Relaxed structures: Rb2NaAs

In Rb2NaAs, one As atom in 8 was replaced by Ge, Sn or Te. All runs used one cell of 32 atoms, in which the atoms and the lattice relaxed.

Rb2NaAs (P63/mmc), relaxed in r2SCAN:
{"group": "P6_3/mmc", "cell": {"a": 5.426, "c": 11.268}, "sites": [["As", "2c", "1/3", "2/3", 0.25], ["Na", "2b", 0, 0, 0.25], ["Rb", "4f", "1/3", "2/3", 0.5874]]}

Rb2NaAs (P63/mmc), relaxed in r2SCAN+D3(BJ):
{"group": "P6_3/mmc", "cell": {"a": 5.377, "c": 11.105}, "sites": [["As", "2d", "1/3", "2/3", 0.75], ["Na", "2b", 0, 0, 0.25], ["Rb", "4f", "1/3", "2/3", 0.0863]]}

Ge substituting for As in Rb2NaAs (P63/mmc), 1 in 8, spin-polarized, relaxed in r2SCAN:
{"group": "P-6m2", "cell": {"a": 10.94, "c": 11.212}, "sites": [["As", "1f", "2/3", "1/3", 0.5], ["As", "3j", 0.0006, 0.5003, 0], ["As", "3k", 0.1663, 0.3327, 0.5], ["Ge", "1a", 0, 0, 0], ["Na", "1c", "1/3", "2/3", 0], ["Na", "1d", "1/3", "2/3", 0.5], ["Na", "3j", 0.3398, 0.1699, 0], ["Na", "3k", 0.3327, 0.1663, 0.5], ["Rb", "2g", 0, 0, 0.3357], ["Rb", "2i", "2/3", "1/3", 0.1638], ["Rb", "6n", 0.1694, 0.3389, 0.1626], ["Rb", "6n", 0.5005, 0.001, 0.3372]]}

Ge substituting for As in Rb2NaAs (P63/mmc), 1 in 8, spin-polarized, relaxed in PBEsol:
{"group": "P-6m2", "cell": {"a": 10.807, "c": 11.313}, "sites": [["As", "1f", "2/3", "1/3", 0.5], ["As", "3j", 0.5001, 0.0001, 0], ["As", "3k", 0.1674, 0.3348, 0.5], ["Ge", "1a", 0, 0, 0], ["Na", "1c", "1/3", "2/3", 0], ["Na", "1d", "1/3", "2/3", 0.5], ["Na", "3j", 0.3426, 0.1713, 0], ["Na", "3k", 0.333, 0.1665, 0.5], ["Rb", "2g", 0, 0, 0.3421], ["Rb", "2i", "2/3", "1/3", 0.1648], ["Rb", "6n", 0.1692, 0.3384, 0.1663], ["Rb", "6n", 0.5006, 0.0012, 0.3401]]}

Ge substituting for As in Rb2NaAs (P63/mmc), 1 in 8, spin-polarized, relaxed in r2SCAN+D3(BJ):
{"group": "P-6m2", "cell": {"a": 10.847, "c": 11.057}, "sites": [["As", "1f", "2/3", "1/3", 0.5], ["As", "3j", 0.0005, 0.5003, 0], ["As", "3k", 0.1663, 0.3326, 0.5], ["Ge", "1a", 0, 0, 0], ["Na", "1c", "1/3", "2/3", 0], ["Na", "1d", "1/3", "2/3", 0.5], ["Na", "3j", 0.3399, 0.1699, 0], ["Na", "3k", 0.3327, 0.1663, 0.5], ["Rb", "2g", 0, 0, 0.3343], ["Rb", "2i", "2/3", "1/3", 0.1648], ["Rb", "6n", 0.1693, 0.3386, 0.1637], ["Rb", "6n", 0.5005, 0.001, 0.3362]]}

Sn substituting for As in Rb2NaAs (P63/mmc), 1 in 8, spin-polarized, relaxed in r2SCAN:
{"group": "P-6m2", "cell": {"a": 11.003, "c": 11.267}, "sites": [["As", "1f", "2/3", "1/3", 0.5], ["As", "3j", 0.0003, 0.5002, 0], ["As", "3k", 0.1668, 0.3336, 0.5], ["Na", "1c", "1/3", "2/3", 0], ["Na", "1d", "1/3", "2/3", 0.5], ["Na", "3j", 0.3461, 0.173, 0], ["Na", "3k", 0.3325, 0.1663, 0.5], ["Rb", "2g", 0, 0, 0.3386], ["Rb", "2i", "2/3", "1/3", 0.1647], ["Rb", "6n", 0.1722, 0.3445, 0.164], ["Rb", "6n", 0.5009, 0.0019, 0.338], ["Sn", "1a", 0, 0, 0]]}

Sn substituting for As in Rb2NaAs (P63/mmc), 1 in 8, spin-polarized, relaxed in PBEsol:
{"group": "P-6m2", "cell": {"a": 10.863, "c": 11.361}, "sites": [["As", "1f", "2/3", "1/3", 0.5], ["As", "3j", 0.5, 0.0001, 0], ["As", "3k", 0.1679, 0.3357, 0.5], ["Na", "1c", "1/3", "2/3", 0], ["Na", "1d", "1/3", "2/3", 0.5], ["Na", "3j", 0.3485, 0.1743, 0], ["Na", "3k", 0.3324, 0.1662, 0.5], ["Rb", "2g", 0, 0, 0.3436], ["Rb", "2i", "2/3", "1/3", 0.1662], ["Rb", "6n", 0.1718, 0.3436, 0.1681], ["Rb", "6n", 0.501, 0.002, 0.3411], ["Sn", "1a", 0, 0, 0]]}

Sn substituting for As in Rb2NaAs (P63/mmc), 1 in 8, spin-polarized, relaxed in r2SCAN+D3(BJ):
{"group": "P-6m2", "cell": {"a": 10.91, "c": 11.11}, "sites": [["As", "1f", "2/3", "1/3", 0.5], ["As", "3j", 0.0003, 0.5002, 0], ["As", "3k", 0.1668, 0.3336, 0.5], ["Na", "1c", "1/3", "2/3", 0], ["Na", "1d", "1/3", "2/3", 0.5], ["Na", "3j", 0.3464, 0.1732, 0], ["Na", "3k", 0.3326, 0.1663, 0.5], ["Rb", "2g", 0, 0, 0.3376], ["Rb", "2i", "2/3", "1/3", 0.1658], ["Rb", "6n", 0.1722, 0.3443, 0.1652], ["Rb", "6n", 0.501, 0.0019, 0.337], ["Sn", "1a", 0, 0, 0]]}

Te substituting for As in Rb2NaAs (P63/mmc), 1 in 8, spin-polarized, relaxed in r2SCAN:
{"group": "P-6m2", "cell": {"a": 10.931, "c": 11.433}, "sites": [["As", "1f", "2/3", "1/3", 0.5], ["As", "3j", 0.0003, 0.5001, 0], ["As", "3k", 0.1665, 0.333, 0.5], ["Na", "1c", "1/3", "2/3", 0], ["Na", "1d", "1/3", "2/3", 0.5], ["Na", "3j", 0.3544, 0.1772, 0], ["Na", "3k", 0.3337, 0.1668, 0.5], ["Rb", "2g", 0, 0, 0.3422], ["Rb", "2i", "2/3", "1/3", 0.1697], ["Rb", "6n", 0.1715, 0.343, 0.1669], ["Rb", "6n", 0.501, 0.0021, 0.3411], ["Te", "1a", 0, 0, 0]]}

Te substituting for As in Rb2NaAs (P63/mmc), 1 in 8, spin-polarized, relaxed in PBEsol:
{"group": "P-6m2", "cell": {"a": 10.855, "c": 11.312}, "sites": [["As", "1f", "2/3", "1/3", 0.5], ["As", "3j", 0.0005, 0.5002, 0], ["As", "3k", 0.1664, 0.3328, 0.5], ["Na", "1c", "1/3", "2/3", 0], ["Na", "1d", "1/3", "2/3", 0.5], ["Na", "3j", 0.3528, 0.1764, 0], ["Na", "3k", 0.3336, 0.1668, 0.5], ["Rb", "2g", 0, 0, 0.3421], ["Rb", "2i", "2/3", "1/3", 0.1686], ["Rb", "6n", 0.1715, 0.3429, 0.1663], ["Rb", "6n", 0.5011, 0.0022, 0.3412], ["Te", "1a", 0, 0, 0]]}

Te substituting for As in Rb2NaAs (P63/mmc), 1 in 8, spin-polarized, relaxed in r2SCAN+D3(BJ):
{"group": "P-6m2", "cell": {"a": 10.841, "c": 11.251}, "sites": [["As", "1f", "2/3", "1/3", 0.5], ["As", "3j", 0.0003, 0.5002, 0], ["As", "3k", 0.1665, 0.333, 0.5], ["Na", "1c", "1/3", "2/3", 0], ["Na", "1d", "1/3", "2/3", 0.5], ["Na", "3j", 0.3536, 0.1768, 0], ["Na", "3k", 0.3338, 0.1669, 0.5], ["Rb", "2g", 0, 0, 0.341], ["Rb", "2i", "2/3", "1/3", 0.1703], ["Rb", "6n", 0.1715, 0.343, 0.1683], ["Rb", "6n", 0.5011, 0.0021, 0.3396], ["Te", "1a", 0, 0, 0]]}
